Relaxed structures from a DFT study of these cases:
- a 2-atom Ru cluster on monolayer WSe2
- a single Ru adatom on monolayer WSe2
- a 3-atom Ru cluster on monolayer WSe2
- a 4-atom Ru cluster on monolayer WSe2
- a 5-atom Ru cluster on monolayer WSe2
- a 6-atom Ru cluster on monolayer WSe2

They can include metastable forms and reference structures, such as a clean host or a free molecule. Learned potentials proposed many of the starting structures, and made any amorphous part.

A slab (RuSe32W16, net moment 2 μB), relaxed in r2SCAN+rVV10:
49
Lattice="13.1976 0 0 6.5988 11.4295 0 0 0 21.8" pbc="T T F"
Se 4.942 0.945 1.983
Se 11.555 0.946 1.982
Se 1.65 0.953 1.986
Se 8.248 0.952 1.984
Se 3.296 3.812 1.981
Se 6.602 3.818 1.983
Se 9.896 3.819 1.983
Se 13.201 3.812 1.981
Se 4.951 6.668 1.985
Se 11.549 6.667 1.986
Se 14.848 6.663 1.981
Se 13.187 9.522 1.983
Se 16.506 9.522 1.982
Se 8.25 6.711 2.064
Se 6.637 9.504 2.064
Se 9.86 9.502 2.065
W 4.947 2.858 3.638
W 8.248 2.859 3.647
W 11.549 2.858 3.64
W 14.846 8.57 3.638
W 13.194 11.427 3.647
W 16.499 11.428 3.646
W 3.285 0.027 3.665
W 13.21 0.029 3.665
W 14.846 2.857 3.651
W 3.3 5.715 3.651
W 6.568 5.711 3.664
W 9.929 5.711 3.665
W 13.197 5.713 3.651
W 11.564 8.546 3.666
W 18.128 8.547 3.664
W 8.247 8.571 3.774
Se 1.65 0.968 5.337
Se 4.959 0.972 5.311
Se 8.249 0.952 5.306
Se 11.537 0.974 5.312
Se 3.3 3.811 5.308
Se 6.587 3.791 5.311
Se 9.912 3.79 5.312
Se 13.198 3.81 5.311
Se 4.938 6.66 5.336
Se 11.561 6.66 5.337
Se 14.848 6.667 5.308
Se 13.22 9.523 5.311
Se 16.475 9.524 5.31
Se 8.25 6.501 5.413
Se 6.456 9.608 5.413
Se 10.042 9.608 5.417
Ru 8.248 8.572 6.558

A slab (RuSe32W16, net moment 2 μB), relaxed in r2SCAN+rVV10:
49
Lattice="13.1976 0 0 6.5988 11.4295 0 0 0 21.8" pbc="T T F"
Se 1.647 0.963 1.981
Se 4.953 0.955 1.978
Se 8.244 0.955 1.979
Se 11.55 0.963 1.981
Se 3.299 3.81 1.983
Se 6.599 3.805 1.979
Se 9.898 3.81 1.983
Se 4.938 6.664 1.981
Se 8.259 6.664 1.981
Se 6.599 9.524 1.982
Se 9.906 9.517 1.981
Se 13.198 9.524 1.983
Se 16.489 9.517 1.981
Se 13.198 3.856 2.066
Se 11.588 6.644 2.066
Se 14.807 6.644 2.066
W 3.301 0.001 3.636
W 9.897 0.001 3.637
W 13.197 0.003 3.646
W 4.948 2.858 3.65
W 6.599 5.713 3.637
W 4.947 8.571 3.646
W 8.251 8.57 3.646
W 13.198 11.428 3.65
W 1.682 2.857 3.665
W 8.25 2.858 3.65
W 11.515 2.856 3.666
W 3.317 5.687 3.666
W 9.881 5.687 3.666
W 11.564 8.601 3.665
W 14.832 8.601 3.666
W 13.197 5.715 3.779
Se 1.662 0.933 5.311
Se 11.535 0.933 5.311
Se 4.948 0.952 5.308
Se 8.249 0.952 5.308
Se 3.313 3.802 5.34
Se 6.599 3.81 5.308
Se 9.885 3.802 5.34
Se 4.972 6.666 5.311
Se 8.225 6.666 5.311
Se 6.599 9.524 5.307
Se 9.888 9.545 5.311
Se 13.198 9.54 5.34
Se 16.508 9.545 5.311
Se 13.198 3.637 5.421
Se 11.398 6.754 5.422
Se 14.997 6.754 5.421
Ru 13.198 5.715 6.548

A slab (RuSe32W16, net moment 2 μB), relaxed in PBEsol:
49
Lattice="13.0828 0 0 6.5414 11.33 0 0 0 21.6103" pbc="T T F"
Se 4.913 0.948 1.939
Se 8.17 0.948 1.939
Se 1.63 0.957 1.941
Se 11.453 0.957 1.941
Se 3.271 3.776 1.942
Se 6.541 3.769 1.939
Se 9.812 3.776 1.942
Se 4.892 6.608 1.942
Se 8.19 6.608 1.941
Se 6.541 9.442 1.947
Se 9.82 9.431 1.941
Se 13.083 9.443 1.942
Se 16.346 9.431 1.941
Se 13.083 3.826 2.02
Se 11.49 6.585 2.02
Se 14.676 6.585 2.02
W 3.272 0.001 3.602
W 9.81 0.001 3.602
W 13.083 0.005 3.616
W 1.667 2.836 3.632
W 4.904 2.833 3.62
W 8.179 2.834 3.62
W 11.416 2.836 3.632
W 3.283 5.636 3.632
W 9.799 5.636 3.632
W 6.541 5.663 3.602
W 8.181 8.495 3.616
W 11.466 8.523 3.632
W 14.699 8.523 3.632
W 17.984 8.495 3.617
W 13.083 11.328 3.62
W 13.083 5.665 3.738
Se 1.651 0.927 5.287
Se 4.903 0.942 5.285
Se 8.18 0.943 5.285
Se 11.432 0.927 5.287
Se 3.282 3.77 5.318
Se 6.541 3.78 5.285
Se 9.801 3.77 5.318
Se 4.928 6.604 5.287
Se 8.154 6.604 5.287
Se 6.542 9.442 5.284
Se 9.805 9.463 5.287
Se 13.083 9.455 5.318
Se 16.36 9.463 5.287
Se 13.083 3.6 5.405
Se 11.295 6.697 5.404
Se 14.87 6.697 5.405
Ru 13.082 5.665 6.495

A slab (RuSe32W16, net moment 2 μB), relaxed in rev-vdW-DF2:
49
Lattice="13.2181 0 0 6.609 11.4472 0 0 0 21.8338" pbc="T T F"
Se 1.649 0.965 1.971
Se 4.961 0.957 1.969
Se 8.257 0.956 1.969
Se 11.57 0.965 1.971
Se 3.305 3.815 1.971
Se 6.609 3.811 1.969
Se 9.913 3.815 1.971
Se 4.945 6.675 1.971
Se 8.273 6.675 1.971
Se 6.609 9.539 1.975
Se 9.921 9.53 1.971
Se 13.218 9.54 1.971
Se 16.515 9.53 1.971
Se 13.218 3.861 2.051
Se 11.605 6.655 2.051
Se 14.831 6.655 2.051
W 3.306 0.001 3.642
W 9.912 0.001 3.642
W 6.609 5.721 3.642
W 13.218 0.005 3.653
W 1.685 2.864 3.67
W 4.955 2.863 3.656
W 8.263 2.863 3.656
W 11.533 2.864 3.67
W 3.318 5.694 3.67
W 9.899 5.694 3.67
W 8.265 8.583 3.653
W 11.584 8.612 3.67
W 14.852 8.612 3.67
W 18.171 8.583 3.653
W 13.218 11.445 3.656
W 13.218 5.723 3.774
Se 1.666 0.937 5.333
Se 11.552 0.937 5.333
Se 4.956 0.953 5.331
Se 8.262 0.953 5.331
Se 6.609 3.817 5.331
Se 4.979 6.674 5.333
Se 8.239 6.674 5.333
Se 6.609 9.539 5.329
Se 9.906 9.56 5.333
Se 16.53 9.56 5.333
Se 3.317 3.809 5.363
Se 9.901 3.809 5.363
Se 13.218 9.553 5.363
Se 13.218 3.639 5.451
Se 11.413 6.766 5.451
Se 15.023 6.766 5.451
Ru 13.218 5.724 6.556

A slab (Ru2Se32W16, net moment 4 μB), relaxed in r2SCAN+rVV10:
50
Lattice="13.1976 0 0 6.5988 11.4295 0 0 0 21.8" pbc="T T F"
Se 4.955 0.948 1.965
Se 1.636 0.96 1.97
Se 8.252 0.955 1.99
Se 11.535 0.971 1.994
Se 3.281 3.817 1.977
Se 6.584 3.831 2.041
Se 9.88 3.821 2.014
Se 13.176 3.81 1.994
Se 8.224 6.67 2.041
Se 11.548 6.665 1.988
Se 14.869 6.66 1.998
Se 6.585 9.538 1.978
Se 9.905 9.523 1.964
Se 13.21 9.517 1.988
Se 16.515 9.508 1.996
Se 5.008 6.634 2.071
W 3.295 0.001 3.622
W 13.191 0.01 3.647
W 4.895 2.836 3.64
W 14.836 2.856 3.647
W 8.24 8.628 3.639
W 11.549 8.573 3.647
W 13.197 11.426 3.647
W 8.237 2.842 3.674
W 11.531 2.864 3.67
W 3.299 5.684 3.672
W 9.906 5.731 3.674
W 13.201 5.715 3.653
W 4.974 8.589 3.672
W 14.858 8.566 3.658
W 16.498 11.421 3.654
W 6.648 5.686 3.75
Se 4.928 0.927 5.301
Se 8.256 0.925 5.322
Se 1.65 0.953 5.303
Se 11.545 0.952 5.321
Se 3.279 3.788 5.332
Se 13.196 3.811 5.32
Se 11.575 6.676 5.323
Se 14.847 6.663 5.324
Se 13.2 9.523 5.311
Se 16.5 9.527 5.327
Se 6.608 9.553 5.332
Se 9.91 9.556 5.301
Se 6.542 3.617 5.399
Se 9.859 3.833 5.357
Se 4.915 6.689 5.394
Se 8.39 6.815 5.401
Ru 6.831 5.582 6.622
Ru 8.641 4.524 7.585

A slab (Ru2Se32W16, net moment 4 μB), relaxed in r2SCAN+rVV10:
50
Lattice="13.1976 0 0 6.5988 11.4295 0 0 0 21.8" pbc="T T F"
Se 8.259 0.932 2.042
Se 11.538 0.933 2.042
Se 1.651 0.958 1.966
Se 4.948 0.958 1.966
Se 3.3 3.823 1.987
Se 6.601 3.811 1.988
Se 9.899 3.787 2.016
Se 13.197 3.811 1.988
Se 8.258 6.649 1.994
Se 11.537 6.65 1.993
Se 4.946 6.689 1.994
Se 14.851 6.688 1.996
Se 6.604 9.506 1.978
Se 9.898 9.508 1.972
Se 13.194 9.506 1.977
Se 16.497 9.59 2.07
W 1.651 2.859 3.646
W 4.947 2.86 3.647
W 8.253 8.563 3.649
W 11.542 8.564 3.649
W 6.639 11.393 3.642
W 9.898 11.423 3.624
W 13.155 11.392 3.642
W 9.898 0.062 3.746
W 8.227 2.854 3.675
W 11.569 2.854 3.675
W 6.593 5.719 3.653
W 9.896 5.7 3.67
W 13.2 5.718 3.652
W 16.497 5.727 3.657
W 4.981 8.584 3.671
W 14.815 8.585 3.67
Se 1.684 0.946 5.3
Se 4.916 0.947 5.3
Se 3.3 3.813 5.31
Se 6.577 3.83 5.322
Se 13.22 3.83 5.322
Se 4.953 6.668 5.325
Se 8.247 6.664 5.321
Se 11.548 6.664 5.32
Se 14.844 6.668 5.322
Se 6.627 9.517 5.333
Se 9.898 9.524 5.304
Se 13.17 9.517 5.333
Se 8.048 1.003 5.404
Se 11.752 1.007 5.408
Se 9.899 3.764 5.354
Se 16.498 9.48 5.387
Ru 9.901 0.248 6.601
Ru 9.889 2.332 7.578

A slab (Ru2Se32W16, net moment 6 μB), relaxed in r2SCAN+rVV10:
50
Lattice="13.1976 0 0 6.5988 11.4295 0 0 0 21.8" pbc="T T F"
Se 1.649 0.952 1.993
Se 4.944 0.952 1.989
Se 8.251 0.952 1.986
Se 11.548 0.958 1.994
Se 3.297 3.806 1.989
Se 6.593 3.807 1.982
Se 9.9 3.836 2.043
Se 13.196 3.808 1.994
Se 4.951 6.668 1.987
Se 8.273 6.655 2.043
Se 11.53 6.656 2.039
Se 14.847 6.666 1.986
Se 6.604 9.522 1.994
Se 9.895 9.525 1.993
Se 13.197 9.525 1.985
Se 16.5 9.526 1.992
W 6.598 0.001 3.648
W 3.299 5.714 3.649
W 3.297 -0.001 3.658
W 9.898 0.002 3.656
W 4.947 2.856 3.654
W 8.224 2.851 3.655
W 11.562 2.852 3.67
W 14.845 2.856 3.658
W 6.582 5.697 3.656
W 9.903 5.717 3.73
W 13.215 5.706 3.662
W 4.951 8.571 3.657
W 8.251 8.587 3.67
W 11.548 8.593 3.66
W 14.846 8.571 3.652
W 6.597 11.428 3.656
Se 8.24 0.944 5.317
Se 11.554 0.939 5.326
Se 1.649 0.953 5.321
Se 4.949 0.953 5.316
Se 3.299 3.809 5.316
Se 6.59 3.805 5.328
Se 13.204 3.809 5.334
Se 4.938 6.665 5.318
Se 14.866 6.669 5.319
Se 6.591 9.536 5.326
Se 9.901 9.531 5.333
Se 13.208 9.54 5.318
Se 16.497 9.524 5.315
Se 9.883 3.712 5.378
Se 8.161 6.702 5.379
Se 11.656 6.732 5.381
Ru 9.914 5.721 6.738
Ru 9.646 5.596 8.986

A slab (Ru2Se32W16, net moment 4 μB), relaxed in r2SCAN+rVV10:
50
Lattice="13.1976 0 0 6.5988 11.4295 0 0 0 21.8" pbc="T T F"
Se 11.552 0.949 1.966
Se 1.652 0.954 1.988
Se 4.939 0.968 1.994
Se 8.234 0.962 1.973
Se 3.276 3.823 2.015
Se 6.581 3.81 1.994
Se 9.88 3.816 1.978
Se 13.187 3.831 2.042
Se 4.949 6.664 1.988
Se 8.268 6.66 1.996
Se 14.825 6.667 2.042
Se 6.611 9.518 1.987
Se 9.915 9.511 1.995
Se 13.185 9.539 1.978
Se 16.502 9.524 1.966
Se 11.606 6.634 2.07
W 9.892 0.003 3.624
W 11.496 2.84 3.642
W 4.951 8.572 3.646
W 14.837 8.625 3.641
W 6.6 11.426 3.646
W 6.593 0.008 3.65
W 14.833 2.839 3.675
W 4.934 2.864 3.666
W 8.239 2.857 3.651
W 6.603 5.715 3.653
W 9.893 5.681 3.669
W 13.251 5.684 3.748
W 16.504 5.734 3.675
W 8.26 8.566 3.658
W 11.574 8.594 3.669
W 9.899 11.422 3.653
Se 1.656 0.923 5.322
Se 11.526 0.928 5.3
Se 4.945 0.955 5.32
Se 8.249 0.952 5.304
Se 6.594 3.81 5.319
Se 9.879 3.791 5.333
Se 4.977 6.677 5.322
Se 8.249 6.663 5.323
Se 6.601 9.523 5.309
Se 9.903 9.528 5.325
Se 13.205 9.551 5.333
Se 16.508 9.556 5.3
Se 13.143 3.611 5.405
Se 3.26 3.832 5.353
Se 11.51 6.691 5.387
Se 14.995 6.817 5.407
Ru 13.416 5.592 6.605
Ru 15.228 4.557 7.581

A slab (Ru2Se32W16, net moment 6 μB), relaxed in r2SCAN+rVV10:
50
Lattice="13.1976 0 0 6.5988 11.4295 0 0 0 21.8" pbc="T T F"
Se 1.656 0.95 1.992
Se 4.949 0.949 1.998
Se 8.244 0.95 1.99
Se 11.549 0.954 1.992
Se 3.299 3.808 1.991
Se 6.595 3.808 1.988
Se 9.899 3.812 1.987
Se 13.198 3.815 1.991
Se 4.946 6.663 1.987
Se 8.245 6.664 1.983
Se 11.548 6.694 2.044
Se 14.847 6.667 1.992
Se 6.601 9.524 1.985
Se 9.919 9.514 2.043
Se 13.182 9.516 2.041
Se 16.494 9.523 1.988
W 8.247 2.858 3.649
W 4.949 8.57 3.647
W 0.002 -0.001 3.654
W 3.3 0.016 3.672
W 6.6 0.016 3.67
W 9.896 -0.001 3.653
W 4.947 2.857 3.658
W 11.548 2.86 3.655
W 14.845 2.856 3.653
W 3.299 5.713 3.656
W 6.597 5.713 3.652
W 9.872 5.709 3.659
W 13.216 5.708 3.667
W 8.229 8.553 3.657
W 11.554 8.58 3.728
W 14.864 8.562 3.665
Se 1.638 0.966 5.325
Se 4.95 0.962 5.335
Se 8.262 0.969 5.322
Se 11.549 0.953 5.314
Se 3.299 3.81 5.319
Se 6.598 3.811 5.316
Se 9.891 3.799 5.319
Se 13.204 3.797 5.324
Se 4.95 6.666 5.315
Se 8.237 6.661 5.33
Se 14.857 6.663 5.333
Se 6.585 9.524 5.317
Se 16.518 9.526 5.319
Se 11.54 6.577 5.37
Se 9.804 9.561 5.374
Se 13.305 9.579 5.385
Ru 11.527 8.558 6.755
Ru 10.884 7.951 8.855

A slab (Ru2Se32W16, net moment 6 μB), relaxed in r2SCAN+rVV10:
50
Lattice="13.1976 0 0 6.5988 11.4295 0 0 0 21.8" pbc="T T F"
Se 1.65 0.952 1.987
Se 4.947 0.953 1.986
Se 8.248 0.957 1.985
Se 11.549 0.96 1.989
Se 3.299 3.808 1.986
Se 6.594 3.807 1.983
Se 9.898 3.833 2.043
Se 13.192 3.813 1.994
Se 4.953 6.664 1.985
Se 8.269 6.655 2.044
Se 11.532 6.658 2.044
Se 14.841 6.662 1.989
Se 6.606 9.522 1.988
Se 9.899 9.519 1.994
Se 13.19 9.521 1.988
Se 16.498 9.525 1.988
W 6.598 0 3.648
W 3.3 5.714 3.649
W -0.001 0 3.651
W 3.299 0 3.654
W 9.899 0.003 3.652
W 11.565 2.85 3.671
W 1.649 2.857 3.652
W 4.947 2.856 3.654
W 8.222 2.852 3.66
W 6.581 5.694 3.66
W 9.906 5.719 3.73
W 13.214 5.707 3.672
W 4.952 8.571 3.651
W 8.251 8.591 3.671
W 11.549 8.59 3.672
W 14.846 8.571 3.651
Se 8.242 0.939 5.319
Se 11.553 0.935 5.324
Se 1.651 0.954 5.316
Se 4.948 0.952 5.316
Se 3.298 3.808 5.316
Se 6.587 3.803 5.335
Se 13.21 3.802 5.337
Se 4.935 6.668 5.319
Se 14.869 6.673 5.324
Se 6.587 9.538 5.324
Se 9.898 9.538 5.337
Se 13.213 9.541 5.323
Se 16.498 9.525 5.313
Se 9.887 3.712 5.373
Se 8.159 6.707 5.373
Se 11.647 6.725 5.385
Ru 9.853 5.691 6.769
Ru 8.753 5.097 8.679

A slab (Ru2Se32W16), relaxed in r2SCAN+rVV10:
50
Lattice="13.1976 0 0 6.5988 11.4295 0 0 0 21.8" pbc="T T F"
Se 5.038 6.746 1.812
Se 11.46 6.746 1.813
Se 8.248 0.938 1.941
Se 6.604 3.81 1.926
Se 9.893 3.81 1.926
Se 8.248 6.71 1.902
Se 4.976 0.946 1.97
Se 11.522 0.945 1.969
Se 1.65 0.998 1.993
Se 3.304 3.807 1.975
Se 13.193 3.806 1.973
Se 14.847 6.613 1.992
Se 13.257 9.476 2.013
Se 16.438 9.476 2.012
Se 6.589 9.576 1.953
Se 9.909 9.576 1.953
W 3.306 0.027 3.64
W 6.649 0.005 3.631
W 9.849 0.006 3.63
W 13.192 0.027 3.64
W 4.973 2.872 3.611
W 8.248 2.858 3.598
W 11.525 2.871 3.611
W 3.531 5.774 3.56
W 6.617 5.752 3.566
W 9.879 5.752 3.566
W 12.967 5.772 3.559
W 4.97 8.542 3.615
W 11.527 8.542 3.616
W 8.249 8.598 3.591
W 14.847 2.867 3.694
W 14.848 8.431 3.698
Ru 14.846 5.819 5.043
Se 8.248 6.688 5.244
Se 1.65 0.944 5.326
Se 4.979 0.969 5.287
Se 8.249 0.975 5.312
Se 11.518 0.969 5.287
Se 3.342 3.821 5.33
Se 6.624 3.844 5.252
Se 9.873 3.844 5.251
Se 13.155 3.819 5.331
Se 5.042 6.694 5.304
Se 11.456 6.693 5.302
Se 6.614 9.536 5.273
Se 9.883 9.535 5.273
Se 13.131 9.516 5.368
Se 16.564 9.517 5.367
Ru 14.849 8.142 6.292
Se 14.839 6.173 7.451

A slab (Ru2Se32W16, net moment 4 μB), relaxed in PBEsol:
50
Lattice="13.0828 0 0 6.5414 11.33 0 0 0 21.6103" pbc="T T F"
Se 1.639 0.946 1.945
Se 11.452 0.942 1.922
Se 8.16 0.954 1.93
Se 9.792 3.785 1.934
Se 4.906 6.605 1.945
Se 6.553 9.435 1.946
Se 16.358 9.439 1.922
Se 13.066 9.455 1.934
Se 4.898 0.964 1.954
Se 3.249 3.789 1.968
Se 6.519 3.774 1.954
Se 13.073 3.8 2.005
Se 8.197 6.601 1.955
Se 11.506 6.575 2.03
Se 14.693 6.606 2.005
Se 9.829 9.428 1.955
W 0.001 0 3.613
W 6.537 0.007 3.618
W 9.806 0.003 3.587
W 1.631 2.816 3.642
W 4.886 2.844 3.639
W 8.169 2.833 3.618
W 11.392 2.816 3.608
W 9.811 5.631 3.639
W 3.283 5.677 3.642
W 6.546 5.665 3.62
W 4.907 8.497 3.613
W 8.189 8.491 3.625
W 11.476 8.516 3.639
W 14.705 8.554 3.607
W 9.814 11.326 3.619
W 13.131 5.637 3.723
Se 1.642 0.914 5.299
Se 4.903 0.947 5.297
Se 8.178 0.943 5.28
Se 11.423 0.918 5.276
Se 6.538 3.778 5.297
Se 9.794 3.758 5.313
Se 4.936 6.618 5.299
Se 8.176 6.604 5.3
Se 6.543 9.441 5.285
Se 9.816 9.445 5.3
Se 13.09 9.467 5.313
Se 16.364 9.476 5.276
Se 13.028 3.557 5.379
Se 3.216 3.808 5.351
Se 11.405 6.634 5.372
Se 14.881 6.766 5.379
Ru 13.301 5.539 6.563
Ru 15.115 4.498 7.503

A slab (Ru2Se32W16, net moment 4 μB), relaxed in rev-vdW-DF2:
50
Lattice="13.2181 0 0 6.609 11.4472 0 0 0 21.8338" pbc="T T F"
Se 1.655 0.953 1.974
Se 4.949 0.975 1.983
Se 8.243 0.964 1.96
Se 11.57 0.95 1.952
Se 3.289 3.825 1.997
Se 6.586 3.813 1.982
Se 9.891 3.823 1.962
Se 13.209 3.836 2.032
Se 4.958 6.676 1.973
Se 8.282 6.671 1.984
Se 14.847 6.675 2.033
Se 6.62 9.533 1.978
Se 9.93 9.526 1.985
Se 16.527 9.537 1.953
Se 13.2 9.555 1.964
Se 11.623 6.645 2.061
W 9.907 0.004 3.626
W 11.511 2.846 3.643
W 14.856 8.641 3.645
W 0.001 0 3.652
W 6.604 0.008 3.657
W 1.647 2.845 3.678
W 4.942 2.871 3.679
W 8.252 2.862 3.656
W 3.316 5.738 3.677
W 6.614 5.724 3.657
W 9.91 5.689 3.677
W 4.957 8.585 3.652
W 8.273 8.579 3.663
W 11.594 8.605 3.678
W 9.916 11.443 3.658
W 13.27 5.693 3.759
Se 1.659 0.925 5.346
Se 11.541 0.93 5.322
Se 4.953 0.955 5.346
Se 8.262 0.954 5.327
Se 6.607 3.82 5.346
Se 4.986 6.685 5.346
Se 8.26 6.672 5.347
Se 6.61 9.539 5.332
Se 9.916 9.543 5.347
Se 16.532 9.573 5.322
Se 13.166 3.601 5.423
Se 3.256 3.845 5.386
Se 9.894 3.795 5.358
Se 11.526 6.699 5.414
Se 15.031 6.829 5.424
Se 13.226 9.566 5.36
Ru 13.446 5.592 6.63
Ru 15.257 4.556 7.618

A slab (Ru2Se32W16, net moment 4 μB), relaxed in PBEsol:
50
Lattice="13.0828 0 0 6.5414 11.33 0 0 0 21.6103" pbc="T T F"
Se 8.176 0.947 1.943
Se 11.445 0.94 1.924
Se 1.65 0.953 1.931
Se 13.103 3.784 1.935
Se 4.908 6.607 1.945
Se 6.537 9.441 1.924
Se 16.341 9.435 1.946
Se 9.828 9.455 1.934
Se 4.912 0.965 1.953
Se 3.292 3.772 1.954
Se 6.563 3.79 1.973
Se 9.824 3.803 2.007
Se 8.204 6.605 2.006
Se 11.388 6.574 2.029
Se 14.696 6.6 1.954
Se 13.065 9.427 1.952
W 0.006 0.003 3.593
W 3.275 0.008 3.618
W 9.811 0 3.613
W 1.645 2.832 3.619
W 4.923 2.842 3.639
W 8.186 2.813 3.642
W 11.502 2.814 3.609
W 13.083 5.631 3.639
W 6.529 5.684 3.644
W 16.35 5.665 3.617
W 4.905 8.497 3.613
W 11.419 8.515 3.637
W 14.705 8.49 3.623
W 8.188 8.552 3.609
W 13.081 11.327 3.616
W 9.763 5.638 3.724
Se 1.637 0.944 5.281
Se 4.91 0.946 5.296
Se 8.168 0.914 5.298
Se 11.47 0.918 5.278
Se 3.275 3.779 5.296
Se 6.595 3.807 5.347
Se 13.102 3.757 5.313
Se 4.875 6.619 5.3
Se 14.721 6.604 5.298
Se 13.079 9.447 5.297
Se 16.35 9.44 5.284
Se 6.531 9.473 5.277
Se 9.805 9.467 5.312
Se 9.867 3.555 5.383
Se 11.491 6.636 5.368
Se 8.011 6.768 5.386
Ru 9.601 5.546 6.556
Ru 7.82 4.434 7.486

A slab (Ru2Se32W16, net moment 4 μB), relaxed in rev-vdW-DF2:
50
Lattice="13.2181 0 0 6.609 11.4472 0 0 0 21.8338" pbc="T T F"
Se 1.669 0.963 1.96
Se 4.966 0.974 1.984
Se 8.259 0.956 1.975
Se 11.562 0.95 1.951
Se 3.327 3.814 1.984
Se 6.63 3.828 2.002
Se 9.924 3.837 2.034
Se 13.24 3.824 1.963
Se 4.957 6.674 1.976
Se 8.284 6.676 2.034
Se 14.849 6.669 1.984
Se 6.604 9.538 1.951
Se 13.2 9.525 1.984
Se 16.51 9.532 1.976
Se 9.931 9.554 1.963
Se 11.508 6.644 2.059
W 0.006 0.003 3.627
W 11.622 2.843 3.643
W 8.274 8.643 3.644
W 3.31 0.008 3.655
W 9.913 -0.001 3.651
W 8.269 2.843 3.682
W 1.662 2.862 3.655
W 4.974 2.872 3.677
W 6.597 5.74 3.683
W 13.22 5.689 3.677
W 16.518 5.724 3.658
W 4.956 8.585 3.651
W 11.537 8.604 3.676
W 14.858 8.578 3.662
W 13.216 11.443 3.658
W 9.862 5.694 3.759
Se 8.255 0.922 5.346
Se 11.59 0.928 5.322
Se 1.652 0.954 5.326
Se 4.961 0.956 5.344
Se 3.308 3.818 5.344
Se 4.926 6.688 5.347
Se 14.871 6.672 5.346
Se 13.214 9.542 5.346
Se 16.52 9.538 5.331
Se 6.598 9.573 5.322
Se 9.971 3.6 5.423
Se 6.66 3.845 5.392
Se 13.238 3.795 5.358
Se 11.603 6.699 5.413
Se 8.103 6.835 5.424
Se 9.906 9.566 5.358
Ru 9.684 5.591 6.633
Ru 7.885 4.533 7.615

A slab (Ru3Se32W16, net moment 8 μB), relaxed in r2SCAN+rVV10:
51
Lattice="13.1976 0 0 6.5988 11.4295 0 0 0 21.8" pbc="T T F"
Se 1.644 0.959 1.997
Se 4.956 0.958 1.992
Se 8.248 0.954 2.004
Se 11.547 0.952 2.008
Se 3.296 3.808 1.998
Se 6.603 3.808 1.999
Se 9.895 3.8 1.999
Se 13.199 3.811 2.002
Se 4.95 6.67 1.998
Se 8.242 6.672 1.992
Se 11.554 6.668 2.007
Se 14.849 6.662 1.993
Se 6.6 9.523 2.003
Se 9.897 9.52 2.009
Se 13.196 9.527 2.007
Se 16.504 9.528 1.999
W 3.302 0.016 3.652
W 6.593 0.01 3.663
W 1.649 2.857 3.667
W 4.948 2.86 3.659
W 8.246 2.857 3.67
W 11.547 2.86 3.668
W 3.302 5.713 3.659
W 6.597 5.713 3.66
W 9.884 5.711 3.651
W 13.209 5.711 3.664
W 4.949 8.57 3.667
W 8.24 8.562 3.666
W 11.548 8.571 3.674
W 14.856 8.562 3.654
W 6.601 11.428 3.667
W 16.493 11.427 3.67
Se 1.653 0.953 5.33
Se 4.944 0.96 5.333
Se 8.247 0.952 5.333
Se 11.549 0.953 5.329
Se 3.303 3.812 5.328
Se 6.593 3.813 5.328
Se 9.897 3.815 5.329
Se 13.199 3.809 5.333
Se 4.949 6.662 5.327
Se 8.248 6.659 5.334
Se 11.532 6.654 5.326
Se 14.856 6.667 5.333
Se 6.598 9.525 5.333
Se 9.896 9.546 5.329
Se 13.215 9.518 5.33
Se 16.496 9.52 5.33
Ru 11.223 7.195 7.78
Ru 12.891 8.949 7.774
Ru 10.539 9.515 7.773

A slab (Ru3Se32W16, net moment 4 μB), relaxed in r2SCAN+rVV10:
51
Lattice="13.1976 0 0 6.5988 11.4295 0 0 0 21.8" pbc="T T F"
Se 1.643 0.948 2.006
Se 11.561 0.948 2.005
Se 4.947 0.958 2
Se 8.244 0.957 1.986
Se 3.301 3.812 1.999
Se 6.594 3.82 1.998
Se 9.898 3.805 1.99
Se 13.197 3.807 1.992
Se 4.952 6.688 2.03
Se 8.251 6.657 1.981
Se 11.549 6.662 1.985
Se 14.846 6.651 1.976
Se 6.6 9.518 2.026
Se 9.903 9.531 1.982
Se 13.193 9.533 1.98
Se 16.517 9.513 2.04
W 8.278 8.544 3.646
W 14.808 8.535 3.646
W 11.547 8.571 3.644
W 6.602 0.002 3.659
W 9.892 0.03 3.664
W 13.193 0.001 3.688
W 4.948 2.862 3.664
W 8.246 2.86 3.653
W 11.546 2.861 3.655
W 14.843 2.861 3.66
W 6.621 5.725 3.665
W 9.898 5.712 3.653
W 13.199 5.713 3.655
W 16.474 5.716 3.665
W 4.979 8.572 3.699
W 9.898 11.427 3.662
Se 1.662 0.968 5.331
Se 4.952 0.954 5.323
Se 8.24 0.968 5.331
Se 3.294 3.807 5.326
Se 6.607 3.811 5.324
Se 9.897 3.812 5.32
Se 13.192 3.812 5.322
Se 8.264 6.662 5.335
Se 11.547 6.666 5.312
Se 14.835 6.66 5.336
Se 9.915 9.517 5.316
Se 13.181 9.52 5.318
Se 16.359 9.571 5.322
Se 11.532 0.945 5.364
Se 4.939 6.609 5.379
Se 6.73 9.555 5.391
Ru 18.069 8.732 6.598
Ru 17.979 11.045 7.611
Ru 16.045 9.966 7.725
